Relaxed structures from a DFT study of an O vacancy near the interface of Hf0.5Zr0.5O2/SiO2 on Si(001)

They can include metastable forms and reference structures, such as a clean host or a free molecule. Learned potentials proposed many of the starting structures, and made any amorphous part.

A periodic cell (H4Hf17O129Si122Zr16, charge +2), relaxed in HSE06:
288
Lattice="10.8885 0 0 0 10.8885 0 1.0861 -0.355 38.0228" pbc="T T T"
O 2.874 2.734 0.122
O 8.344 8.111 0.202
Si 4.037 3.867 0.332
Si 9.47 9.281 0.303
Si 1.624 1.735 0.449
Si 2.01 7.06 0.434
Si 4.111 9.38 0.444
Si 7.508 1.775 0.562
Si 9.173 3.562 0.632
Si 7.216 6.997 0.567
Si 2.843 0.051 1.637
Si 0.251 8.162 1.58
Si 8.48 0.021 1.737
Si 5.684 2.773 1.66
Si 8.323 5.383 1.823
Si 3.032 5.466 1.762
Si 5.639 8.211 1.787
Si 0.113 2.766 1.864
Si 4.282 1.382 2.995
Si 9.796 6.797 3.022
Si 1.541 9.542 3.027
Si 1.561 4.159 3.096
Si 7.041 9.583 3.082
Si 9.793 1.298 3.205
Si 6.936 4.098 3.171
Si 4.354 6.806 3.16
Si 5.638 0.038 4.408
Si 2.936 2.741 4.391
Si 2.923 8.195 4.407
Si 8.413 8.168 4.389
Si 8.361 2.709 4.451
Si 0.223 5.495 4.464
Si 0.262 10.843 4.511
Si 5.657 5.462 4.551
Si 1.615 1.377 5.803
Si 6.993 1.371 5.798
Si 4.258 4.082 5.816
Si 9.74 4.095 5.789
Si 7.067 6.836 5.819
Si 1.579 6.851 5.799
Si 4.294 9.549 5.78
Si 9.744 9.501 5.81
Si 8.372 0.002 7.123
Si 0.223 2.734 7.142
Si 5.646 2.735 7.15
Si 2.921 5.476 7.144
Si 5.671 8.194 7.147
Si 2.959 0.023 7.172
Si 8.403 5.453 7.176
Si 0.215 8.164 7.175
Si 4.324 1.384 8.532
Si 9.727 1.366 8.483
Si 1.572 4.12 8.498
Si 7.008 4.088 8.506
Si 4.304 6.814 8.499
Si 9.755 6.812 8.546
Si 1.58 9.534 8.508
Si 7.038 9.551 8.51
Si 11.065 -0.016 9.834
Si 2.964 2.79 9.84
Si 5.705 0.029 9.872
Si 8.357 2.712 9.855
Si 11.111 5.448 9.889
Si 5.657 5.451 9.865
Si 2.961 8.185 9.862
Si 8.379 8.184 9.881
Si 1.571 1.385 11.073
Si 9.695 4.091 11.194
Si 1.595 6.827 11.222
Si 6.999 6.823 11.22
Si 4.365 9.54 11.198
Si 7.038 1.363 11.289
Si 4.327 4.11 11.273
Si 9.716 9.543 11.27
Si 2.979 0.092 12.396
Si 11.068 2.66 12.43
Si 2.976 5.52 12.603
Si 8.353 5.473 12.567
Si 5.693 8.187 12.629
Si 11.119 8.18 12.579
Si 8.341 -0.033 12.698
Si 5.688 2.734 12.654
Si 1.538 4.046 13.703
Si 1.683 9.612 13.74
Si 4.292 1.314 13.924
Si 9.796 1.331 13.929
Si 9.739 6.824 13.933
Si 7.031 4.13 14.014
Si 4.27 6.921 14.042
Si 7.012 9.486 14.151
Si 2.634 2.517 15.048
Si 10.942 5.185 15.06
Si 0.577 0.194 15.152
Si 8.739 2.983 15.181
Si 3.299 8.775 15.202
Si 5.105 10.403 15.229
Si 5.875 5.772 15.297
Si 8.243 7.856 15.46
O 1.58 1.399 15.611
O 9.853 4.092 15.691
O 7.07 6.773 15.783
H 0.838 5.808 16.15
O 3.066 3.333 16.396
O 8.17 2.225 16.523
H 5.375 -0.061 16.634
O 11.222 10.258 16.561
O 5.145 5.383 16.709
O 2.513 8.649 16.679
O 8.908 8.119 16.963
Si 1.308 9.362 17.506
Si 2.592 3.401 17.927
Si 7.87 2.734 18.014
O 6.472 3.542 17.982
O 10.035 5.943 17.997
O 1.072 4 18.068
Si 5.309 4.651 18.115
Si 9.806 7.536 18.179
O 11.245 8.264 18.224
O 9.224 3.503 18.524
O 2.651 1.927 18.57
O 3.821 4.221 18.632
Si 10.507 4.518 18.602
O 1.988 10.256 18.684
O 7.517 1.516 18.999
O 5.917 5.598 19.298
Si 2.058 0.762 19.481
O 9.064 7.765 19.651
O 11.441 1.236 19.898
O 6.648 10.108 20.003
O 10.735 4.759 20.194
Si 7.529 0.569 20.278
O 9.107 0.232 20.534
O 2.929 0.61 20.844
Si 6.355 5.214 20.797
Si 10.391 1.018 21.068
O 7.809 4.603 21.13
Si 9.222 8.002 21.238
Hf 5.993 8.797 21.281
O 5.277 4.169 21.453
O 6.318 6.675 21.527
O 7.047 1.233 21.672
O 3.251 5.791 21.7
O 10.358 8.97 21.695
Zr 9.728 4.476 21.766
O 10.041 2.409 21.908
O 4.154 8.264 21.982
O 7.845 8.544 22.027
O 9.362 6.601 22.119
O 2.843 3.179 22.178
Si 3.888 4.393 22.198
O 1.561 7.718 22.225
O 11.067 0.297 22.371
Si 3.025 7.204 22.427
O 5.484 10.221 22.631
Hf 3.119 1.075 22.721
O 11.27 4.796 23.162
Zr 0.724 9.264 23.175
Zr 7.569 6.641 23.314
O 2.633 10.022 23.329
Hf 6.585 0.837 23.549
O 4.867 1.883 23.62
O 1.599 1.843 23.747
O 6.434 5.023 23.84
Hf 10.442 1.556 23.943
O 3.839 4.602 23.863
O 8.405 1.988 24.021
O 8.833 4.894 23.975
O 3.338 7.194 24.107
O 5.873 7.598 24.113
Hf 1.851 3.845 24.165
Zr 4.463 9.192 24.168
Zr 10.432 6.071 24.691
O 11.483 7.87 24.744
O 10.688 -0.212 24.848
O 8.702 7.48 24.797
Zr 7.477 3.636 24.956
Hf 5.009 5.924 25.021
O 6.234 10.164 24.982
O 3.706 0.327 25.24
O 10.997 3.056 25.276
O 1.366 5.482 25.458
O 6.577 1.701 25.567
Zr 4.545 2.168 25.78
O 2.707 3.033 25.924
O 5.597 4.039 25.973
Hf 2.157 7.291 26.066
O 3.722 8.736 26.095
O 6.679 6.317 26.377
O 3.751 5.992 26.591
O 9.785 6.029 26.588
O 8.643 9.783 26.595
Zr 6.83 -0.226 26.837
Hf 8.313 7.621 26.782
O 7.998 3.776 26.897
Hf 10.57 10.395 26.88
O 1.334 9.103 26.976
Zr 3.077 10.436 27.015
O 1.507 0.776 27.089
Hf 0.958 2.706 27.106
O 9.987 1.449 27.166
O 4.794 0.883 27.451
O 6.544 8.83 27.671
Zr 6.47 5.007 27.904
O 10.02 7.959 28.015
O 1.825 6.745 28.101
Hf 8.846 2.655 28.226
O 10.432 3.942 28.197
O 7.354 1.166 28.289
O 2.247 3.58 28.448
O 4.983 3.659 28.524
Zr 3.328 5.334 28.569
O 8.07 6.139 28.57
Hf 10.024 5.92 28.684
O 5.175 6.37 28.918
O 2.856 9.648 29.004
O 10.727 10.271 29.004
Zr 0.907 8.454 29.058
Zr 5.614 1.863 29.317
O 7.432 3.411 29.54
Hf 5.748 8.299 29.482
O 11.452 1.931 29.827
O 5.461 10.493 29.784
O 3.712 1.506 29.963
O 10.996 6.947 30.175
Hf 2.259 2.898 30.394
O 2.803 5.01 30.445
O 7.303 8.088 30.526
Hf 3.683 10.335 30.659
Zr 11.14 0.227 30.8
O 9.568 4.453 30.867
O 4.435 8.459 31.018
O 1.094 9.245 31.018
O 5.789 2.665 31.358
Zr 7.772 3.554 31.548
O 2.087 0.81 31.727
O 1.06 3.638 31.93
Si 10.56 4.421 32.142
Si 7.671 8.431 32.06
O 8.027 1.73 32.201
O 3.452 3.376 32.216
O 7.019 5.22 32.164
O 9.899 0.057 32.281
Hf 11.134 7.811 32.284
O 9.146 7.903 32.302
O 7.461 10.014 32.289
O 2.381 7.195 32.383
Zr 2.475 5.178 32.635
Si 4.812 2.669 32.658
O 11.177 5.802 32.692
Si 8.401 0.313 32.862
O 3.313 9.867 32.856
O 4.353 1.151 33.016
O 6.476 7.735 33.004
Hf 4.019 7.963 33.14
Si 2.862 0.497 33.16
O 4.727 6.003 33.168
O 9.701 3.648 33.284
Si 6.353 6.091 33.328
O 5.474 3.373 33.962
O 11.173 8.712 34.029
O 1.958 0.836 34.403
O 8.188 0.299 34.461
O 2.38 5.258 34.554
O 7.213 5.863 34.662
Si 9.977 3.5 34.943
O 3.354 7.66 34.959
O 11.497 2.898 35.197
O 9.233 7.522 35.349
O 3.481 2.612 35.39
O 8.73 2.611 35.404
Si 5.104 2.862 35.514
O 9.661 4.984 35.468
Si 10.729 8.184 35.498
O 6.174 1.622 35.627
Si 1.966 1.994 35.57
Si 2.396 6.498 35.612
Si 7.784 1.318 35.662
Si 8.495 6.116 35.659
O 11.778 7.013 35.852
O 5.436 3.864 36.736
O 10.8 9.271 36.712
O 1.907 1.274 37.001
O 2.838 5.915 37.042
O 8.182 0.766 37.103
O 7.844 6.049 37.123
H 5.84 9.587 37.246
H 10.727 3.623 37.314
O 4.12 7.886 37.983

A periodic cell (H4Hf17O129Si122Zr16, charge +1, net moment 1 μB), relaxed in HSE06:
288
Lattice="10.8885 0 0 0 10.8885 0 1.0861 -0.355 38.0228" pbc="T T T"
O 2.872 2.72 0.135
O 8.328 8.1 0.19
Si 4.049 3.842 0.292
Si 9.466 9.258 0.273
Si 1.615 1.726 0.43
Si 2.013 7.052 0.397
Si 4.11 9.384 0.432
Si 7.21 6.965 0.499
Si 7.517 1.796 0.612
Si 9.185 3.567 0.633
Si 2.839 0.049 1.63
Si 0.248 8.147 1.556
Si 8.493 0.007 1.728
Si 5.678 2.78 1.678
Si 3.042 5.455 1.721
Si 5.643 8.189 1.747
Si 8.315 5.384 1.807
Si 0.117 2.757 1.86
Si 4.277 1.376 2.993
Si 9.791 6.793 3.006
Si 1.536 9.531 3.01
Si 1.572 4.155 3.075
Si 4.354 6.797 3.133
Si 7.041 9.565 3.056
Si 9.797 1.288 3.199
Si 6.934 4.107 3.171
Si 5.639 0.023 4.39
Si 2.935 2.739 4.386
Si 8.361 2.704 4.44
Si 0.224 5.488 4.443
Si 2.922 8.186 4.387
Si 8.412 8.164 4.378
Si 5.653 5.468 4.546
Si 0.267 10.835 4.505
Si 1.615 1.373 5.797
Si 6.991 1.363 5.784
Si 4.258 4.081 5.809
Si 9.742 4.09 5.776
Si 1.577 6.845 5.784
Si 7.066 6.837 5.813
Si 4.293 9.541 5.767
Si 9.742 9.497 5.802
Si 8.37 -0.001 7.116
Si 0.221 2.73 7.136
Si 5.646 2.729 7.14
Si 2.918 5.474 7.138
Si 5.67 8.193 7.142
Si 2.961 0.018 7.163
Si 8.403 5.449 7.166
Si 0.215 8.159 7.165
Si 4.323 1.381 8.527
Si 9.723 1.364 8.478
Si 1.569 4.118 8.494
Si 7.007 4.083 8.499
Si 4.301 6.812 8.494
Si 9.753 6.809 8.539
Si 1.578 9.53 8.5
Si 7.035 9.55 8.506
Si 11.064 -0.018 9.828
Si 2.962 2.788 9.836
Si 5.702 0.028 9.871
Si 8.355 2.71 9.853
Si 5.656 5.448 9.859
Si 11.107 5.447 9.887
Si 2.959 8.185 9.858
Si 8.376 8.181 9.877
Si 1.568 1.384 11.072
Si 9.691 4.09 11.195
Si 1.593 6.827 11.219
Si 6.994 6.821 11.219
Si 4.361 9.54 11.2
Si 7.035 1.363 11.289
Si 4.324 4.11 11.271
Si 9.713 9.542 11.266
Si 2.975 0.093 12.4
Si 11.066 2.659 12.43
Si 2.975 5.523 12.603
Si 8.347 5.471 12.571
Si 5.689 8.186 12.63
Si 11.117 8.181 12.578
Si 8.338 -0.034 12.696
Si 5.684 2.736 12.655
Si 1.535 4.048 13.703
Si 1.676 9.615 13.745
Si 4.286 1.319 13.928
Si 9.79 1.333 13.93
Si 9.736 6.825 13.931
Si 7.02 4.132 14.021
Si 4.263 6.926 14.049
Si 7.01 9.485 14.151
Si 2.629 2.526 15.059
Si 10.939 5.187 15.06
Si 0.57 0.198 15.158
Si 8.731 2.982 15.185
Si 3.289 8.783 15.214
Si 5.102 10.405 15.23
Si 5.865 5.777 15.31
Si 8.246 7.857 15.465
O 1.575 1.404 15.605
O 9.846 4.094 15.676
O 7.07 6.775 15.774
H 0.834 5.807 16.151
O 3.052 3.345 16.404
O 8.172 2.224 16.527
H 5.377 -0.057 16.632
O 11.216 10.268 16.566
O 5.138 5.411 16.726
O 2.506 8.671 16.69
O 8.912 8.114 16.963
Si 1.3 9.381 17.527
Si 2.593 3.409 17.946
Si 7.871 2.747 18.02
O 6.483 3.571 17.953
O 10.046 5.949 18.011
O 1.076 4.013 18.092
Si 5.316 4.669 18.133
Si 9.8 7.539 18.196
O 11.235 8.278 18.231
O 9.23 3.509 18.514
O 2.66 1.931 18.573
O 3.829 4.228 18.636
Si 10.509 4.526 18.637
O 1.975 10.279 18.699
O 7.492 1.535 18.998
O 5.924 5.603 19.319
Si 2.062 0.783 19.511
O 9.04 7.771 19.651
O 11.449 1.278 19.91
O 6.656 10.125 20.013
O 10.72 4.761 20.224
Si 7.537 0.586 20.282
O 9.122 0.265 20.499
Si 6.363 5.231 20.827
O 2.931 0.629 20.867
Si 10.393 1.046 21.077
O 7.812 4.6 21.132
Si 9.207 8.014 21.243
Hf 6.003 8.83 21.318
O 5.278 4.193 21.477
O 6.34 6.694 21.547
O 10.363 8.981 21.649
O 7.081 1.257 21.676
O 3.257 5.81 21.707
Zr 9.718 4.497 21.819
O 10.029 2.429 21.92
O 4.156 8.287 21.964
O 7.854 8.582 22.049
O 9.336 6.616 22.118
O 2.84 3.196 22.193
Si 3.882 4.41 22.218
O 1.561 7.741 22.198
O 11.057 0.317 22.371
Si 3.024 7.231 22.419
O 5.466 10.28 22.63
Hf 3.117 1.089 22.762
O 11.265 4.817 23.195
Zr 0.701 9.271 23.159
O 2.605 10.022 23.316
Zr 7.575 6.656 23.365
Hf 6.591 0.906 23.557
O 4.869 1.937 23.61
O 1.589 1.868 23.757
O 3.837 4.629 23.879
O 6.464 5.028 23.904
Hf 10.437 1.6 23.961
O 8.843 4.91 24.016
O 8.411 2.05 24.07
O 3.336 7.23 24.096
O 5.87 7.635 24.105
Hf 1.844 3.868 24.207
Zr 4.451 9.238 24.163
O 11.47 7.87 24.722
O 10.634 -0.192 24.804
Zr 10.416 6.065 24.775
O 8.716 7.497 24.828
Hf 5.01 5.954 25.018
O 6.246 10.217 24.959
Zr 7.518 3.67 25.132
O 3.705 0.348 25.163
O 11.008 3.088 25.317
O 1.371 5.511 25.503
O 6.576 1.747 25.577
Zr 4.536 2.206 25.755
O 2.715 3.044 25.93
O 5.571 4.066 26.014
Hf 2.146 7.348 26.052
O 3.699 8.788 26.077
O 6.689 6.335 26.354
O 3.756 6.057 26.576
O 8.639 9.803 26.588
O 9.746 6.026 26.654
Zr 6.846 -0.191 26.811
Hf 8.305 7.639 26.823
Hf 10.555 10.475 26.839
O 1.266 9.148 26.935
O 1.479 0.811 26.963
Zr 3.036 10.48 26.981
O 7.93 3.761 27.114
O 9.955 1.51 27.151
Hf 0.966 2.756 27.196
O 4.739 0.894 27.405
O 6.531 8.867 27.636
Zr 6.446 5.042 27.904
O 1.866 6.893 28.099
O 9.945 7.943 28.1
O 7.299 1.219 28.268
O 10.428 3.969 28.251
O 2.346 3.736 28.375
Hf 8.939 2.528 28.47
Zr 3.306 5.537 28.58
O 7.991 6.182 28.625
O 5.127 3.645 28.655
Hf 9.936 5.894 28.817
O 5.153 6.463 28.914
O 10.614 10.357 28.945
O 2.775 9.678 28.954
Zr 11.695 8.536 29.056
Zr 5.576 1.777 29.3
O 0.856 1.918 29.479
Hf 5.771 8.374 29.471
O 5.386 10.479 29.735
O 3.687 1.475 29.952
O 11.058 6.954 30.181
Hf 2.349 2.975 30.288
O 9.178 1.909 30.375
O 2.833 5.111 30.438
O 7.379 8.238 30.458
Hf 3.563 10.34 30.621
Zr 10.894 0.483 30.687
O 9.559 4.64 30.816
O 4.422 8.49 30.988
O 0.92 9.373 30.971
O 5.917 2.5 31.304
Zr 7.976 3.193 31.627
O 1.962 0.842 31.692
O 1.076 3.67 31.773
Si 10.598 4.497 32.038
Si 7.727 8.398 32.025
O 3.564 3.399 32.086
O 7.073 4.928 32.132
Hf 11.181 7.86 32.241
O 9.192 7.845 32.256
O 9.878 0.117 32.375
O 2.418 7.209 32.352
O 7.484 9.935 32.439
Si 4.868 2.602 32.573
Zr 2.544 5.182 32.58
O 11.243 5.815 32.689
O 7.803 1.667 32.81
O 6.524 7.58 32.837
O 3.224 9.841 32.789
O 4.276 1.123 32.922
O 4.749 5.952 33.041
Si 8.426 0.206 33.077
Si 2.769 0.48 33.083
Hf 4.082 7.954 33.063
O 9.773 3.59 33.152
Si 6.399 5.932 33.176
O 5.458 3.302 33.916
O 11.179 8.722 34.012
O 1.951 0.787 34.397
O 2.45 5.23 34.517
O 7.219 5.818 34.575
O 8.299 0.026 34.69
Si 10.012 3.429 34.833
O 3.435 7.631 34.904
O 11.542 2.886 35.147
O 8.831 2.478 35.33
O 9.271 7.453 35.315
O 3.514 2.533 35.391
O 9.647 4.9 35.365
Si 1.985 1.954 35.538
Si 5.14 2.785 35.459
Si 2.457 6.483 35.55
Si 10.753 8.147 35.456
O 6.231 1.563 35.58
Si 8.5 6.052 35.566
Si 7.838 1.231 35.675
O 11.837 7.001 35.798
O 5.465 3.785 36.699
O 10.807 9.223 36.691
O 1.896 1.267 36.992
O 2.876 5.915 37.002
O 7.877 5.997 37.056
O 8.158 0.811 37.179
H 5.837 9.598 37.238
H 10.727 3.611 37.307
O 4.109 7.901 37.977

A periodic cell (H4Hf17O129Si122Zr16), relaxed in HSE06:
288
Lattice="10.8885 0 0 0 10.8885 0 1.0861 -0.355 38.0228" pbc="T T T"
O 2.864 2.722 0.164
O 8.322 8.107 0.215
Si 4.04 3.846 0.295
Si 9.463 9.261 0.268
Si 1.604 1.724 0.426
Si 2.01 7.052 0.381
Si 4.109 9.39 0.436
Si 7.204 6.965 0.492
Si 7.513 1.796 0.587
Si 9.181 3.569 0.627
Si 0.245 8.145 1.548
Si 2.832 0.051 1.631
Si 8.486 0.012 1.72
Si 5.676 2.778 1.669
Si 3.031 5.459 1.721
Si 5.639 8.187 1.747
Si 8.308 5.383 1.804
Si 0.108 2.756 1.86
Si 4.275 1.377 2.99
Si 9.787 6.792 3.001
Si 1.531 9.528 3.007
Si 1.565 4.155 3.073
Si 4.346 6.798 3.132
Si 7.037 9.567 3.052
Si 9.787 1.288 3.197
Si 6.929 4.103 3.167
Si 5.634 0.023 4.388
Si 2.931 2.739 4.383
Si 8.354 2.703 4.441
Si 0.217 5.487 4.441
Si 2.916 8.186 4.388
Si 8.408 8.164 4.373
Si 5.647 5.465 4.542
Si 0.259 10.833 4.5
Si 1.609 1.371 5.792
Si 6.985 1.361 5.784
Si 4.253 4.08 5.809
Si 9.736 4.089 5.776
Si 1.571 6.843 5.784
Si 7.061 6.835 5.809
Si 4.288 9.54 5.766
Si 9.736 9.495 5.801
Si 8.364 -0.004 7.116
Si 0.216 2.728 7.134
Si 5.639 2.728 7.141
Si 2.911 5.472 7.138
Si 5.664 8.19 7.14
Si 2.954 0.017 7.161
Si 8.396 5.447 7.165
Si 0.209 8.157 7.166
Si 4.316 1.379 8.527
Si 9.718 1.361 8.478
Si 1.563 4.115 8.494
Si 7.002 4.081 8.499
Si 4.296 6.81 8.494
Si 9.747 6.806 8.54
Si 1.573 9.528 8.5
Si 7.029 9.547 8.507
Si 11.059 -0.021 9.829
Si 2.956 2.785 9.838
Si 5.696 0.025 9.872
Si 8.35 2.707 9.854
Si 5.65 5.446 9.861
Si 11.101 5.443 9.888
Si 2.954 8.182 9.859
Si 8.369 8.177 9.879
Si 1.562 1.381 11.074
Si 9.685 4.085 11.199
Si 1.588 6.822 11.22
Si 6.989 6.816 11.222
Si 4.356 9.537 11.202
Si 7.029 1.36 11.29
Si 4.318 4.107 11.273
Si 9.708 9.538 11.267
Si 2.969 0.089 12.403
Si 11.061 2.655 12.435
Si 2.969 5.52 12.607
Si 8.339 5.464 12.575
Si 5.683 8.181 12.634
Si 11.111 8.176 12.578
Si 8.332 -0.039 12.697
Si 5.678 2.732 12.658
Si 1.532 4.044 13.707
Si 1.671 9.609 13.746
Si 4.279 1.316 13.931
Si 9.784 1.326 13.932
Si 9.731 6.82 13.931
Si 7.012 4.126 14.029
Si 4.258 6.922 14.055
Si 7.006 9.479 14.154
Si 2.624 2.523 15.068
Si 10.934 5.182 15.064
Si 0.562 0.189 15.162
Si 8.723 2.971 15.192
Si 3.283 8.781 15.22
Si 5.099 10.402 15.231
Si 5.856 5.77 15.322
Si 8.246 7.851 15.469
O 1.567 1.397 15.595
O 9.839 4.088 15.663
O 7.065 6.771 15.765
H 0.828 5.804 16.153
O 3.041 3.334 16.412
O 8.172 2.208 16.528
H 5.376 -0.059 16.631
O 11.213 10.261 16.567
O 5.129 5.413 16.735
O 2.502 8.672 16.69
O 8.915 8.105 16.957
Si 1.297 9.38 17.54
O 6.478 3.564 17.921
Si 7.865 2.737 18.025
Si 2.584 3.398 17.961
O 10.044 5.941 18.006
O 1.069 4.008 18.09
Si 5.315 4.66 18.142
Si 9.796 7.53 18.204
O 11.234 8.268 18.224
O 9.225 3.504 18.5
O 2.651 1.92 18.582
O 3.826 4.218 18.635
Si 10.502 4.521 18.654
O 1.974 10.279 18.702
O 7.472 1.529 18.996
O 5.931 5.584 19.322
Si 2.061 0.776 19.539
O 9.029 7.773 19.641
O 11.445 1.265 19.921
O 6.649 10.114 20.007
O 10.714 4.756 20.23
Si 7.527 0.575 20.286
O 9.117 0.268 20.48
Si 6.372 5.224 20.84
O 2.931 0.619 20.884
Si 10.382 1.041 21.09
O 7.819 4.58 21.119
Si 9.205 8.016 21.241
Hf 5.999 8.83 21.335
O 5.281 4.192 21.483
O 6.359 6.696 21.537
O 10.381 8.967 21.617
O 7.074 1.244 21.675
O 3.261 5.793 21.722
Zr 9.719 4.492 21.848
O 10.029 2.429 21.92
O 4.154 8.268 21.947
O 7.862 8.597 22.05
O 9.326 6.613 22.099
O 2.855 3.182 22.211
Si 3.892 4.4 22.246
O 1.561 7.72 22.203
O 11.027 0.301 22.381
Si 3.026 7.217 22.43
O 5.436 10.285 22.625
Hf 3.131 1.073 22.798
O 11.278 4.812 23.196
Zr 0.694 9.253 23.164
O 2.589 9.999 23.311
Zr 7.585 6.661 23.378
Hf 6.589 0.893 23.568
O 4.881 1.946 23.608
O 1.586 1.852 23.759
O 3.844 4.623 23.901
O 6.468 5.035 23.884
Hf 10.435 1.581 23.986
O 8.852 4.905 23.991
O 8.412 2.026 24.053
O 3.346 7.232 24.1
O 5.879 7.637 24.105
Hf 1.847 3.856 24.227
Zr 4.443 9.231 24.173
O 11.474 7.855 24.723
O 10.631 -0.219 24.801
Zr 10.424 6.049 24.794
O 8.732 7.479 24.832
O 6.244 10.199 24.943
Hf 5.038 5.949 25.046
O 3.706 0.344 25.125
Zr 7.509 3.655 25.107
O 11.006 3.09 25.318
O 1.385 5.505 25.51
O 6.576 1.726 25.569
Zr 4.538 2.21 25.762
O 2.71 3.03 25.944
O 5.575 4.045 26.001
Hf 2.152 7.344 26.069
O 3.702 8.794 26.083
O 6.716 6.29 26.36
O 3.76 6.063 26.574
O 8.628 9.78 26.588
O 9.771 6.013 26.667
Zr 6.831 -0.225 26.814
Hf 8.305 7.608 26.841
Hf 10.535 10.473 26.848
O 1.467 0.804 26.933
O 1.268 9.145 26.937
O 7.97 3.768 27.034
Zr 3.025 10.491 26.977
O 9.941 1.5 27.136
Hf 0.937 2.744 27.223
O 4.722 0.902 27.392
O 6.527 8.829 27.626
Zr 6.493 4.961 27.957
O 1.904 6.905 28.115
O 9.961 7.935 28.106
O 7.304 1.172 28.229
O 10.405 3.949 28.273
O 2.302 3.765 28.383
Hf 8.879 2.531 28.481
O 5.021 3.677 28.605
Zr 3.35 5.515 28.574
O 8.005 6.217 28.617
Hf 9.933 5.877 28.837
O 5.19 6.441 28.918
O 10.614 10.353 28.941
O 2.771 9.719 28.954
Zr 11.702 8.53 29.054
Zr 5.633 1.853 29.287
O 0.917 1.888 29.442
Hf 5.785 8.354 29.466
O 5.412 10.475 29.709
O 3.736 1.504 29.986
O 11.063 6.948 30.193
Hf 2.371 2.973 30.279
O 9.251 1.909 30.359
O 2.893 5.111 30.449
O 7.388 8.232 30.465
Hf 3.609 10.371 30.596
Zr 10.892 0.502 30.667
O 9.537 4.67 30.819
O 4.429 8.491 30.978
O 0.897 9.371 30.97
O 5.861 2.552 31.315
Zr 7.908 3.232 31.498
O 1.967 0.856 31.691
O 1.058 3.696 31.72
Si 10.579 4.502 32.032
Si 7.721 8.421 32.029
O 3.509 3.394 32.144
O 7.07 4.966 32.121
Hf 11.167 7.87 32.225
O 2.405 7.224 32.343
O 9.181 7.863 32.286
O 9.879 0.126 32.367
O 7.473 9.963 32.415
Si 4.839 2.624 32.594
Zr 2.51 5.194 32.553
O 7.794 1.704 32.73
O 11.231 5.819 32.69
O 3.24 9.856 32.777
O 6.519 7.61 32.852
Si 8.413 0.254 33.026
O 4.279 1.139 32.965
O 4.749 5.97 33.044
Hf 4.075 7.963 33.037
Si 2.772 0.489 33.075
O 9.801 3.594 33.163
Si 6.397 5.957 33.169
O 5.441 3.331 33.934
O 11.194 8.722 34.017
O 1.954 0.79 34.398
O 2.443 5.242 34.506
O 8.276 0.074 34.647
O 7.221 5.835 34.574
Si 10.013 3.442 34.818
O 3.432 7.65 34.899
O 11.535 2.887 35.173
O 8.824 2.507 35.342
O 9.277 7.462 35.334
O 3.505 2.543 35.425
O 9.653 4.91 35.378
Si 1.978 1.954 35.535
Si 5.128 2.805 35.462
Si 2.462 6.494 35.531
Si 10.763 8.15 35.452
O 6.223 1.59 35.599
Si 8.503 6.059 35.557
Si 7.832 1.257 35.652
O 11.846 7.013 35.827
O 5.449 3.8 36.715
O 10.803 9.229 36.696
O 1.891 1.261 36.996
O 2.891 5.92 36.989
O 7.875 6.004 37.054
O 8.161 0.811 37.158
H 5.841 9.608 37.248
H 10.74 3.628 37.314
O 4.107 7.908 37.988
